Relaxed structures from a DFT study of Si substituting for Mo at the coincidence interface of tetragonal MoSi2(110) with bcc Ta(110)

They can include metastable forms and reference structures, such as a clean host or a free molecule. Learned potentials proposed many of the starting structures, and made any amorphous part.

A periodic cell (Mo35Si73Ta56), relaxed in r2SCAN with the first 32 atoms held:
164
Lattice="-4.5389 7.8367 0 -9.0132 -7.8367 0 0 0 23.0665" pbc="T T T"
Ta -7.262 -4.161 19.727
Ta -6.916 -1.426 19.727
Ta -9.531 -0.243 19.727
Ta -9.186 2.493 19.727
Ta -10.165 -5.786 19.816
Ta -9.807 -2.971 19.803
Ta -4.37 -2.616 19.803
Ta -12.435 -1.868 19.816
Ta -1.448 -0.834 19.837
Ta -4.012 0.199 19.816
Ta -12.077 0.948 19.803
Ta -6.64 1.302 19.803
Ta -3.717 3.084 19.837
Ta -6.282 4.118 19.816
Si -9.293 -4.247 22.044
Si -4.885 -1.34 22.044
Si -11.562 -0.328 22.044
Si -7.155 2.578 22.044
Si -7.066 -5.446 22.104
Si -4.842 -4.059 22.104
Mo -7.089 -2.794 22.148
Si -9.336 -1.528 22.104
Si -7.111 -0.141 22.104
Si -2.608 -0.109 22.122
Mo -9.358 1.125 22.148
Si -2.557 2.359 22.122
Si -4.878 3.809 22.122
Si -4.826 6.277 22.122
Mo -9.31 -6.772 22.207
Mo -11.579 -2.854 22.207
Mo -4.868 1.185 22.207
Mo -7.137 5.104 22.207
Si -8.202 -6.082 1.319
Mo -10.456 -4.774 1.33
Mo -5.951 -4.756 1.296
Si -8.202 -3.467 1.298
Si -10.469 -2.164 1.318
Si -5.968 -2.126 1.296
Mo -12.724 -0.855 1.327
Mo -8.219 -0.837 1.297
Mo -3.715 -0.821 1.331
Si -10.472 0.451 1.294
Si -5.969 0.488 1.322
Si -1.447 0.47 1.331
Si -8.237 1.792 1.295
Si -3.712 1.772 1.333
Mo -5.985 3.098 1.33
Si -8.24 4.406 1.318
Si -3.716 4.388 1.33
Si -5.98 5.691 1.329
Mo -9.328 -6.72 3.591
Si -7.062 -5.405 3.574
Si -9.344 -4.113 3.579
Si -4.836 -4.115 3.572
Mo -11.594 -2.801 3.589
Mo -7.08 -2.798 3.584
Si -9.327 -1.485 3.577
Si -4.819 -1.487 3.584
Si -11.611 -0.193 3.574
Si -7.102 -0.196 3.581
Si -2.588 -0.196 3.586
Mo -9.35 1.118 3.58
Mo -4.84 1.118 3.595
Si -7.089 2.428 3.579
Si -2.568 2.429 3.584
Si -4.854 3.72 3.581
Mo -7.107 5.034 3.591
Si -4.834 6.35 3.575
Si -8.209 -6.073 5.847
Mo -10.461 -4.766 5.846
Mo -5.95 -4.762 5.844
Si -8.193 -3.446 5.848
Si -10.473 -2.153 5.842
Mo -12.724 -0.84 5.833
Si -10.463 0.472 5.845
Si -8.239 1.756 5.846
Si -8.229 4.38 5.831
Si -3.692 4.386 5.839
Si -5.979 5.683 5.826
Si -5.965 -2.156 5.86
Mo -8.208 -0.841 5.861
Mo -3.704 -0.84 5.861
Si -5.945 0.463 5.865
Si -1.43 0.469 5.851
Si -3.717 1.751 5.862
Mo -5.964 3.061 5.859
Mo -7.097 5.016 8.048
Mo -9.328 -6.742 8.111
Si -7.069 -5.43 8.121
Si -9.328 -4.117 8.096
Si -4.824 -4.108 8.108
Mo -11.577 -2.819 8.086
Mo -7.067 -2.794 8.143
Si -9.337 -1.505 8.129
Si -11.601 -0.205 8.1
Si -7.09 -0.167 8.145
Si -2.545 -0.246 8.118
Mo -9.354 1.111 8.128
Si -7.105 2.424 8.105
Si -2.579 2.421 8.102
Si -4.823 3.727 8.084
Si -4.831 6.329 8.07
Si -4.79 -1.526 8.151
Mo -4.809 1.084 8.193
Mo -6.003 3.174 10.246
Mo -10.447 -4.784 10.269
Mo -5.955 -4.735 10.326
Mo -12.736 -0.874 10.26
Mo -8.234 -0.809 10.349
Si -3.712 4.42 10.348
Si -6.03 5.767 10.313
Si -8.224 -3.481 10.395
Si -6.075 -2.134 10.44
Si -10.479 0.433 10.392
Si -1.362 0.436 10.412
Si -8.283 1.87 10.398
Si -3.763 2.05 10.43
Si -8.262 4.58 10.392
Si -8.144 -6.187 10.461
Si -10.429 -2.27 10.459
Si -3.886 -0.421 10.487
Si -6.138 0.726 10.508
Ta -2.922 -1.731 12.593
Ta -5.55 -0.635 12.601
Ta -2.612 1.17 12.618
Ta -4.9 5.094 12.636
Ta -9.026 -7.715 12.697
Ta -8.705 -4.92 12.694
Ta -10.95 -1.001 12.698
Ta -5.195 2.212 12.7
Ta -7.8 3.321 12.662
Ta -2.331 4.024 12.669
Ta -5.799 -3.374 12.763
Ta -8.398 -2.194 12.763
Ta -8.088 0.571 12.782
Ta -10.696 1.728 12.765
Ta -4.045 0.303 15.043
Ta -7.275 -4.174 15.098
Ta -9.86 -3.049 15.097
Ta -4.325 -2.497 15.066
Ta -6.926 -1.387 15.085
Ta -1.491 -0.826 15.067
Ta -9.543 -0.263 15.1
Ta -12.126 0.87 15.109
Ta -6.625 1.408 15.099
Ta -1.174 1.986 15.062
Ta -9.201 2.546 15.083
Ta -3.74 3.104 15.088
Ta -6.301 4.21 15.056
Ta -3.443 5.912 15.053
Ta -8.722 -5.011 17.389
Ta -5.788 -3.345 17.39
Ta -8.4 -2.229 17.396
Ta -2.89 -1.676 17.416
Ta -10.988 -1.093 17.388
Ta -5.474 -0.567 17.385
Ta -0.028 0.025 17.427
Ta -8.058 0.57 17.397
Ta -2.589 1.13 17.4
Ta -10.673 1.694 17.398
Ta -5.158 2.237 17.431
Ta -7.745 3.359 17.39
Ta -2.295 3.94 17.424
Ta -4.865 5.052 17.399

A periodic cell (Mo35Si73Ta56), relaxed in r2SCAN with the first 32 atoms held:
164
Lattice="-4.5389 7.8367 0 -9.0132 -7.8367 0 0 0 23.0665" pbc="T T T"
Ta -7.262 -4.161 19.727
Ta -6.916 -1.426 19.727
Ta -9.531 -0.243 19.727
Ta -9.186 2.493 19.727
Ta -10.165 -5.786 19.816
Ta -9.807 -2.971 19.803
Ta -4.37 -2.616 19.803
Ta -12.435 -1.868 19.816
Ta -1.448 -0.834 19.837
Ta -4.012 0.199 19.816
Ta -12.077 0.948 19.803
Ta -6.64 1.302 19.803
Ta -3.717 3.084 19.837
Ta -6.282 4.118 19.816
Si -9.293 -4.247 22.044
Si -4.885 -1.34 22.044
Si -11.562 -0.328 22.044
Si -7.155 2.578 22.044
Si -7.066 -5.446 22.104
Si -4.842 -4.059 22.104
Mo -7.089 -2.794 22.148
Si -9.336 -1.528 22.104
Si -7.111 -0.141 22.104
Si -2.608 -0.109 22.122
Mo -9.358 1.125 22.148
Si -2.557 2.359 22.122
Si -4.878 3.809 22.122
Si -4.826 6.277 22.122
Mo -9.31 -6.772 22.207
Mo -11.579 -2.854 22.207
Mo -4.868 1.185 22.207
Mo -7.137 5.104 22.207
Si -8.188 -6.077 1.307
Mo -10.44 -4.766 1.325
Mo -5.935 -4.753 1.286
Si -8.191 -3.462 1.285
Si -10.457 -2.158 1.308
Si -5.953 -2.118 1.279
Mo -12.71 -0.847 1.324
Mo -8.209 -0.827 1.286
Mo -3.701 -0.812 1.324
Si -10.46 0.457 1.291
Si -5.955 0.497 1.311
Si -1.433 0.477 1.326
Si -8.222 1.799 1.287
Si -3.695 1.782 1.323
Mo -5.97 3.107 1.324
Si -8.225 4.415 1.31
Si -3.702 4.396 1.325
Si -5.965 5.7 1.322
Si -4.806 -4.095 3.548
Mo -7.056 -2.787 3.541
Si -7.071 -0.183 3.549
Mo -9.301 -6.705 3.581
Si -7.041 -5.393 3.55
Si -9.315 -4.098 3.571
Mo -11.568 -2.789 3.581
Si -9.306 -1.478 3.553
Si -4.797 -1.475 3.57
Si -11.591 -0.184 3.569
Si -2.559 -0.18 3.572
Mo -9.325 1.131 3.582
Mo -4.808 1.135 3.578
Si -7.059 2.448 3.564
Si -2.535 2.446 3.576
Si -4.824 3.738 3.568
Mo -7.079 5.054 3.575
Si -4.808 6.366 3.573
Si -8.158 -6.053 5.827
Mo -5.9 -4.754 5.806
Mo -10.393 -4.731 5.849
Si -8.121 -3.415 5.805
Si -5.966 -2.158 5.819
Si -10.43 -2.133 5.824
Mo -12.692 -0.825 5.838
Mo -8.18 -0.818 5.812
Mo -3.676 -0.83 5.832
Si -10.434 0.48 5.84
Si -5.918 0.488 5.816
Si -1.383 0.489 5.838
Si -8.185 1.785 5.829
Si -3.675 1.787 5.831
Mo -5.923 3.103 5.824
Si -8.187 4.405 5.809
Si -3.651 4.414 5.84
Si -5.943 5.7 5.826
Si -4.749 -4.125 8.042
Mo -9.243 -6.694 8.104
Si -6.971 -5.446 8.083
Si -9.286 -4.126 8.127
Mo -11.501 -2.787 8.102
Si -9.285 -1.444 8.082
Si -4.771 -1.448 8.085
Si -11.542 -0.19 8.123
Si -2.518 -0.154 8.075
Si -7.061 -0.134 8.069
Mo -9.287 1.12 8.103
Mo -4.804 1.148 8.069
Si -7.035 2.457 8.077
Si -2.529 2.451 8.107
Si -4.788 3.761 8.075
Mo -7.085 5.077 8.066
Si -4.792 6.371 8.104
Si -7.045 -2.835 8.667
Mo -5.856 -4.695 10.242
Mo -3.662 -0.757 10.239
Mo -5.928 3.156 10.239
Mo -10.384 -4.778 10.3
Mo -12.646 -0.856 10.3
Mo -8.078 -0.898 10.274
Si -8.129 1.8 10.34
Si -10.327 0.43 10.448
Si -1.381 0.448 10.361
Si -3.705 1.893 10.397
Si -3.653 4.373 10.354
Si -8.184 4.524 10.378
Si -5.97 5.81 10.397
Si -8.107 -6.152 10.522
Si -10.349 -2.254 10.497
Si -5.945 0.624 10.453
Si -5.768 -2.089 10.599
Si -8.091 -3.56 10.766
Ta -2.988 -1.797 12.659
Ta -5.627 -0.644 12.731
Ta -0.115 0.012 12.709
Ta -8.25 0.555 12.72
Ta -2.649 1.071 12.654
Ta -10.872 1.727 12.75
Ta -5.234 2.158 12.669
Ta -7.902 3.243 12.651
Ta -2.374 3.961 12.704
Ta -4.91 5.001 12.656
Ta -6.001 -3.404 12.808
Ta -11.082 -1.018 12.754
Ta -8.878 -4.992 12.854
Ta -8.573 -2.174 12.877
Ta -6.369 4.168 15.049
Ta -4.418 -2.536 15.107
Ta -7.003 -1.386 15.128
Ta -1.526 -0.878 15.098
Ta -9.608 -0.267 15.121
Ta -4.097 0.256 15.064
Ta -12.196 0.834 15.124
Ta -6.685 1.393 15.091
Ta -1.24 1.93 15.113
Ta -9.279 2.524 15.077
Ta -3.796 3.062 15.096
Ta -3.498 5.867 15.093
Ta -7.35 -4.204 15.158
Ta -9.936 -3.08 15.16
Ta -8.75 -5.037 17.419
Ta -5.816 -3.363 17.41
Ta -8.431 -2.237 17.425
Ta -2.924 -1.701 17.429
Ta -11.02 -1.11 17.404
Ta -5.508 -0.571 17.396
Ta -0.059 -0.005 17.446
Ta -8.088 0.566 17.399
Ta -2.631 1.11 17.411
Ta -10.699 1.672 17.404
Ta -5.192 2.227 17.427
Ta -7.776 3.342 17.385
Ta -2.33 3.922 17.45
Ta -4.898 5.03 17.409

A periodic cell (Mo35Si73Ta56), relaxed in r2SCAN with the first 32 atoms held:
164
Lattice="-4.5389 7.8367 0 -9.0132 -7.8367 0 0 0 23.0665" pbc="T T T"
Ta -7.262 -4.161 19.727
Ta -6.916 -1.426 19.727
Ta -9.531 -0.243 19.727
Ta -9.186 2.493 19.727
Ta -10.165 -5.786 19.816
Ta -9.807 -2.971 19.803
Ta -4.37 -2.616 19.803
Ta -12.435 -1.868 19.816
Ta -1.448 -0.834 19.837
Ta -4.012 0.199 19.816
Ta -12.077 0.948 19.803
Ta -6.64 1.302 19.803
Ta -3.717 3.084 19.837
Ta -6.282 4.118 19.816
Si -9.293 -4.247 22.044
Si -4.885 -1.34 22.044
Si -11.562 -0.328 22.044
Si -7.155 2.578 22.044
Si -7.066 -5.446 22.104
Si -4.842 -4.059 22.104
Mo -7.089 -2.794 22.148
Si -9.336 -1.528 22.104
Si -7.111 -0.141 22.104
Si -2.608 -0.109 22.122
Mo -9.358 1.125 22.148
Si -2.557 2.359 22.122
Si -4.878 3.809 22.122
Si -4.826 6.277 22.122
Mo -9.31 -6.772 22.207
Mo -11.579 -2.854 22.207
Mo -4.868 1.185 22.207
Mo -7.137 5.104 22.207
Si -8.204 -6.08 1.316
Mo -10.458 -4.77 1.331
Mo -5.954 -4.752 1.3
Si -8.206 -3.464 1.293
Si -10.473 -2.161 1.318
Si -5.971 -2.122 1.294
Mo -12.727 -0.852 1.331
Mo -8.223 -0.834 1.301
Mo -3.719 -0.816 1.331
Si -10.475 0.454 1.294
Si -5.973 0.493 1.318
Si -1.45 0.473 1.329
Si -8.24 1.796 1.293
Si -3.715 1.777 1.329
Mo -5.989 3.102 1.331
Si -8.242 4.412 1.316
Si -3.718 4.392 1.329
Si -5.983 5.695 1.329
Mo -9.331 -6.712 3.592
Si -7.066 -5.398 3.567
Si -9.35 -4.105 3.577
Si -4.84 -4.106 3.567
Mo -11.599 -2.794 3.594
Mo -7.088 -2.793 3.588
Si -9.335 -1.479 3.577
Si -4.827 -1.479 3.577
Si -11.618 -0.189 3.577
Si -7.11 -0.189 3.577
Si -2.591 -0.187 3.581
Mo -9.357 1.125 3.588
Mo -4.846 1.126 3.594
Si -7.095 2.437 3.577
Si -2.572 2.438 3.58
Si -4.86 3.731 3.58
Mo -7.114 5.044 3.592
Si -4.841 6.356 3.582
Si -8.226 -6.071 5.83
Mo -10.463 -4.756 5.846
Si -8.205 -3.438 5.846
Si -10.487 -2.151 5.849
Si -5.971 -2.143 5.844
Mo -12.736 -0.833 5.847
Mo -3.708 -0.835 5.846
Si -10.473 0.475 5.845
Si -5.957 0.483 5.849
Si -8.24 1.77 5.847
Si -3.724 1.772 5.845
Mo -5.981 3.088 5.846
Si -8.218 4.403 5.83
Si -3.707 4.396 5.845
Mo -5.953 -4.752 5.865
Mo -8.222 -0.834 5.877
Si -1.436 0.477 5.851
Si -5.995 5.691 5.851
Mo -9.3 -6.725 8.128
Si -7.094 -5.435 8.051
Si -9.342 -4.112 8.113
Si -4.81 -4.067 8.052
Mo -11.597 -2.809 8.096
Si -9.347 -1.511 8.133
Si -4.842 -1.456 8.111
Si -11.601 -0.213 8.112
Si -7.096 -0.157 8.133
Si -2.578 -0.179 8.101
Mo -4.847 1.142 8.095
Si -7.101 2.444 8.112
Si -2.584 2.434 8.097
Si -4.846 3.735 8.096
Mo -7.142 5.058 8.126
Si -4.853 6.347 8.102
Mo -7.082 -2.817 8.153
Mo -9.362 1.149 8.154
Si -5.952 -4.756 10.194
Mo -10.441 -4.811 10.273
Mo -12.711 -0.898 10.29
Mo -8.221 -0.835 10.314
Mo -3.733 -0.771 10.288
Mo -6.003 3.144 10.272
Si -5.992 -2.012 10.366
Si -10.448 0.34 10.37
Si -1.437 0.397 10.393
Si -8.198 1.774 10.448
Si -3.74 1.858 10.381
Si -3.692 4.312 10.38
Si -5.996 5.772 10.393
Si -8.218 -6.247 10.533
Si -8.241 -3.443 10.45
Si -10.436 -2.283 10.478
Si -6.007 0.615 10.476
Si -8.227 4.579 10.53
Ta -5.766 -3.428 12.565
Ta -10.688 1.759 12.566
Ta -8.729 -4.93 12.736
Ta -11.303 -3.814 12.693
Ta -2.852 -1.735 12.703
Ta -10.954 -1.001 12.719
Ta -5.499 -0.671 12.714
Ta -0.048 0.064 12.704
Ta -2.592 1.136 12.67
Ta -5.147 2.142 12.694
Ta -7.722 3.259 12.734
Ta -4.844 5.029 12.669
Ta -8.395 -2.203 12.772
Ta -8.059 0.533 12.77
Ta -7.248 -4.189 15.047
Ta -9.201 2.521 15.047
Ta -9.832 -3.054 15.11
Ta -4.343 -2.547 15.059
Ta -12.428 -1.936 15.072
Ta -6.922 -1.405 15.078
Ta -1.449 -0.835 15.109
Ta -9.529 -0.264 15.078
Ta -4.023 0.265 15.072
Ta -12.108 0.877 15.059
Ta -6.617 1.385 15.111
Ta -1.149 1.977 15.079
Ta -3.718 3.083 15.107
Ta -6.288 4.189 15.078
Ta -8.707 -5.021 17.39
Ta -11.291 -3.899 17.435
Ta -5.782 -3.36 17.381
Ta -8.386 -2.237 17.402
Ta -2.882 -1.689 17.429
Ta -10.971 -1.092 17.384
Ta -5.477 -0.577 17.384
Ta -0.015 0.02 17.429
Ta -8.063 0.568 17.402
Ta -2.586 1.124 17.408
Ta -10.666 1.691 17.382
Ta -5.158 2.229 17.435
Ta -7.741 3.352 17.39
Ta -4.85 5.043 17.408

A slab (Mo35Si73Ta56), relaxed in r2SCAN with the first 32 atoms held:
164
Lattice="-4.5389 7.8367 0 -9.0132 -7.8367 0 0 0 33.63" pbc="T T F"
Ta -7.262 -4.16 13.429
Ta -6.917 -1.425 13.429
Ta -9.532 -0.241 13.429
Ta -9.186 2.494 13.429
Ta -10.166 -5.785 13.518
Ta -9.808 -2.969 13.505
Ta -4.371 -2.615 13.505
Ta -12.436 -1.866 13.518
Ta -1.448 -0.833 13.539
Ta -4.013 0.201 13.518
Ta -12.078 0.949 13.505
Ta -6.64 1.304 13.505
Ta -3.718 3.086 13.539
Ta -6.283 4.119 13.518
Si -9.293 -4.246 15.746
Si -4.886 -1.339 15.746
Si -11.563 -0.327 15.746
Si -7.155 2.58 15.746
Si -7.067 -5.445 15.807
Si -4.843 -4.058 15.807
Mo -7.089 -2.792 15.85
Si -9.337 -1.526 15.807
Si -7.112 -0.139 15.807
Si -2.609 -0.108 15.824
Mo -9.359 1.126 15.85
Si -2.557 2.36 15.824
Si -4.878 3.811 15.824
Si -4.827 6.279 15.824
Mo -9.31 -6.771 15.909
Mo -11.58 -2.852 15.909
Mo -4.868 1.186 15.909
Mo -7.138 5.105 15.909
Si -4.034 0.294 4.859
Ta -2.901 -1.645 6.374
Ta -5.161 2.237 6.379
Ta -8.695 -5.03 6.504
Ta -11.261 -3.859 6.497
Ta -5.83 -3.409 6.492
Ta -8.393 -2.237 6.493
Ta -10.968 -1.121 6.511
Ta -5.648 -0.64 6.488
Ta -13.496 -0.019 6.505
Ta -8.134 0.584 6.496
Ta -2.426 1.218 6.5
Ta -10.656 1.688 6.504
Ta -7.767 3.366 6.452
Ta -4.842 5.049 6.457
Ta -4.345 -2.51 8.731
Ta -4.036 0.29 8.749
Ta -6.616 1.415 8.733
Ta -6.304 4.208 8.7
Ta -10.13 -5.863 8.821
Ta -7.252 -4.195 8.787
Ta -9.834 -3.07 8.792
Ta -6.954 -1.403 8.803
Ta -1.455 -0.84 8.751
Ta -9.528 -0.273 8.792
Ta -12.098 0.844 8.796
Ta -9.198 2.531 8.765
Ta -3.722 3.089 8.751
Ta -3.412 5.877 8.783
Ta -8.702 -5.017 11.108
Ta -5.773 -3.347 11.092
Ta -8.402 -2.233 11.109
Ta -2.887 -1.677 11.125
Ta -10.982 -1.096 11.107
Ta -5.465 -0.565 11.086
Ta -0.027 0.013 11.132
Ta -8.043 0.577 11.093
Ta -2.595 1.122 11.109
Ta -10.662 1.684 11.108
Ta -5.145 2.224 11.126
Ta -7.727 3.357 11.073
Ta -2.296 3.936 11.131
Ta -4.871 5.034 11.096
Si -8.206 -6.077 18.09
Mo -10.459 -4.768 18.096
Mo -5.955 -4.752 18.063
Si -8.207 -3.463 18.065
Si -10.474 -2.159 18.086
Si -5.97 -2.121 18.063
Mo -12.729 -0.851 18.095
Mo -8.224 -0.833 18.062
Mo -3.718 -0.816 18.093
Si -10.478 0.455 18.062
Si -5.972 0.493 18.089
Si -1.452 0.475 18.099
Si -8.24 1.798 18.062
Si -3.714 1.777 18.101
Mo -5.987 3.102 18.09
Si -8.242 4.411 18.088
Si -3.721 4.393 18.099
Si -5.984 5.694 18.1
Si -7.071 -5.397 20.343
Si -9.35 -4.104 20.348
Si -4.84 -4.105 20.341
Mo -7.088 -2.792 20.343
Si -9.339 -1.48 20.34
Si -11.621 -0.185 20.345
Si -7.107 -0.188 20.34
Mo -9.359 1.126 20.34
Mo -4.847 1.131 20.35
Si -7.096 2.438 20.347
Mo -7.111 5.04 20.35
Si -4.845 6.358 20.349
Mo -9.335 -6.712 20.356
Mo -11.603 -2.793 20.354
Si -4.824 -1.479 20.352
Si -2.594 -0.188 20.356
Si -2.574 2.438 20.351
Si -4.861 3.731 20.351
Si -8.221 -6.062 22.616
Mo -10.467 -4.753 22.611
Mo -5.958 -4.75 22.608
Si -8.203 -3.44 22.612
Si -10.484 -2.144 22.608
Si -5.964 -2.141 22.629
Mo -12.742 -0.829 22.607
Mo -8.222 -0.837 22.604
Mo -3.708 -0.833 22.597
Si -10.479 0.479 22.603
Si -5.958 0.472 22.607
Si -1.45 0.475 22.635
Si -8.241 1.773 22.602
Si -3.719 1.768 22.61
Mo -5.977 3.085 22.618
Si -8.235 4.402 22.609
Si -3.712 4.397 22.608
Si -5.996 5.698 22.609
Mo -11.601 -2.789 24.842
Mo -9.364 1.123 24.84
Mo -9.35 -6.716 24.883
Si -7.069 -5.403 24.901
Si -9.357 -4.099 24.902
Si -4.84 -4.113 24.882
Mo -7.076 -2.787 24.881
Si -9.333 -1.47 24.887
Si -4.793 -1.463 24.936
Si -11.631 -0.195 24.888
Si -7.112 -0.184 24.879
Si -2.621 -0.204 24.937
Mo -4.836 1.115 24.85
Si -7.091 2.441 24.89
Si -2.573 2.448 24.885
Si -4.862 3.73 24.891
Mo -7.117 5.056 24.85
Si -4.84 6.354 24.882
Mo -5.945 -4.774 27.043
Mo -10.48 -4.728 27.044
Mo -12.733 -0.849 27.041
Mo -8.232 -0.817 27.039
Mo -5.977 3.085 27.021
Si -10.501 -2.15 27.102
Si -10.463 0.485 27.1
Si -5.957 0.518 27.09
Si -8.261 1.761 27.124
Si -3.758 1.79 27.092
Si -8.195 4.38 27.091
Si -3.691 4.409 27.127
Si -5.995 5.652 27.091
Si -8.258 -6.085 27.165
Si -8.168 -3.418 27.163
Si -6.002 -2.169 27.157
Si -1.411 0.504 27.159

A slab (Mo35Si73Ta56), relaxed in r2SCAN with the first 32 atoms held:
164
Lattice="-4.5389 7.8367 0 -9.0132 -7.8367 0 0 0 33.63" pbc="T T F"
Ta -7.262 -4.16 13.429
Ta -6.917 -1.425 13.429
Ta -9.532 -0.241 13.429
Ta -9.186 2.494 13.429
Ta -10.166 -5.785 13.518
Ta -9.808 -2.969 13.505
Ta -4.371 -2.615 13.505
Ta -12.436 -1.866 13.518
Ta -1.448 -0.833 13.539
Ta -4.013 0.201 13.518
Ta -12.078 0.949 13.505
Ta -6.64 1.304 13.505
Ta -3.718 3.086 13.539
Ta -6.283 4.119 13.518
Si -9.293 -4.246 15.746
Si -4.886 -1.339 15.746
Si -11.563 -0.327 15.746
Si -7.155 2.58 15.746
Si -7.067 -5.445 15.807
Si -4.843 -4.058 15.807
Mo -7.089 -2.792 15.85
Si -9.337 -1.526 15.807
Si -7.112 -0.139 15.807
Si -2.609 -0.108 15.824
Mo -9.359 1.126 15.85
Si -2.557 2.36 15.824
Si -4.878 3.811 15.824
Si -4.827 6.279 15.824
Mo -9.31 -6.771 15.909
Mo -11.58 -2.852 15.909
Mo -4.868 1.186 15.909
Mo -7.138 5.105 15.909
Ta -8.697 -5.039 6.499
Ta -5.798 -3.349 6.491
Ta -8.382 -2.234 6.492
Ta -2.897 -1.663 6.496
Ta -10.966 -1.12 6.499
Ta -5.483 -0.544 6.499
Ta -8.067 0.569 6.491
Ta -2.583 1.127 6.505
Ta -10.651 1.684 6.492
Ta -5.166 2.255 6.496
Ta -7.752 3.374 6.499
Ta -2.27 3.917 6.496
Ta -4.853 5.045 6.505
Ta -4.539 7.835 6.495
Ta -10.146 -5.873 8.775
Ta -7.247 -4.191 8.76
Ta -9.834 -3.074 8.764
Ta -4.346 -2.509 8.764
Ta -12.416 -1.955 8.775
Ta -6.932 -1.393 8.76
Ta -1.449 -0.832 8.776
Ta -9.517 -0.272 8.76
Ta -4.033 0.29 8.775
Ta -12.103 0.844 8.764
Ta -6.615 1.409 8.764
Ta -9.202 2.526 8.76
Ta -3.718 3.086 8.776
Ta -6.303 4.209 8.775
Ta -8.708 -5.014 11.094
Ta -5.782 -3.348 11.097
Ta -8.398 -2.235 11.097
Ta -2.878 -1.686 11.132
Ta -10.977 -1.096 11.094
Ta -5.471 -0.569 11.094
Ta -0.019 0.022 11.132
Ta -8.051 0.57 11.097
Ta -2.583 1.127 11.113
Ta -10.667 1.683 11.097
Ta -5.148 2.232 11.132
Ta -7.741 3.349 11.094
Ta -2.288 3.94 11.133
Ta -4.853 5.045 11.113
Si -8.205 -6.077 18.083
Mo -10.46 -4.769 18.101
Mo -5.955 -4.751 18.067
Si -8.209 -3.463 18.059
Si -10.476 -2.159 18.085
Si -5.973 -2.122 18.058
Mo -12.729 -0.851 18.102
Mo -8.225 -0.832 18.068
Mo -3.72 -0.814 18.099
Si -10.477 0.456 18.062
Si -5.974 0.495 18.084
Si -1.449 0.476 18.094
Si -8.241 1.797 18.061
Si -3.716 1.779 18.097
Mo -5.989 3.104 18.101
Si -8.242 4.411 18.084
Si -3.72 4.394 18.097
Si -5.984 5.696 18.096
Si -7.071 -5.398 20.341
Si -9.352 -4.103 20.347
Si -4.84 -4.107 20.339
Mo -7.091 -2.793 20.344
Si -9.341 -1.479 20.342
Si -4.829 -1.481 20.33
Si -11.62 -0.185 20.347
Si -7.111 -0.185 20.339
Si -2.59 -0.185 20.334
Mo -9.358 1.127 20.349
Si -7.097 2.439 20.346
Si -2.575 2.442 20.349
Si -4.842 6.357 20.348
Mo -9.333 -6.71 20.357
Mo -11.605 -2.793 20.363
Mo -4.846 1.13 20.363
Si -4.861 3.732 20.351
Mo -7.113 5.044 20.363
Si -8.214 -6.059 22.622
Mo -10.471 -4.753 22.619
Mo -5.955 -4.749 22.615
Si -8.211 -3.442 22.618
Si -5.99 -2.154 22.578
Si -10.485 -2.143 22.617
Mo -12.743 -0.831 22.618
Mo -8.222 -0.834 22.614
Mo -3.709 -0.832 22.605
Si -10.479 0.478 22.613
Si -5.966 0.481 22.608
Si -1.425 0.489 22.584
Si -8.246 1.771 22.611
Si -3.724 1.779 22.61
Mo -5.978 3.086 22.641
Si -8.232 4.392 22.608
Si -3.708 4.4 22.617
Si -5.989 5.691 22.61
Si -4.861 -1.501 24.755
Si -2.555 -0.165 24.757
Mo -9.351 -6.716 24.879
Si -7.067 -5.398 24.908
Si -9.359 -4.103 24.91
Si -4.843 -4.118 24.894
Mo -11.602 -2.789 24.859
Mo -7.076 -2.785 24.876
Si -9.336 -1.473 24.905
Si -11.629 -0.192 24.906
Si -7.121 -0.184 24.895
Mo -9.363 1.124 24.857
Mo -4.821 1.088 24.898
Si -7.092 2.44 24.895
Si -2.571 2.453 24.897
Si -4.862 3.731 24.896
Mo -7.133 5.083 24.898
Si -4.832 6.356 24.897
Si -3.708 -0.833 26.851
Mo -10.497 -4.758 27.048
Mo -5.931 -4.744 27.046
Mo -12.762 -0.848 27.048
Mo -8.203 -0.817 27.046
Mo -5.977 3.086 27.035
Si -8.206 -6.06 27.205
Si -8.22 -3.441 27.203
Si -6.083 -2.211 27.186
Si -10.493 -2.138 27.164
Si -10.472 0.473 27.163
Si -1.329 0.547 27.189
Si -6.06 0.597 27.163
Si -8.295 1.743 27.171
Si -3.778 1.922 27.165
Si -8.176 4.248 27.164
Si -3.658 4.429 27.173
Si -5.894 5.574 27.163
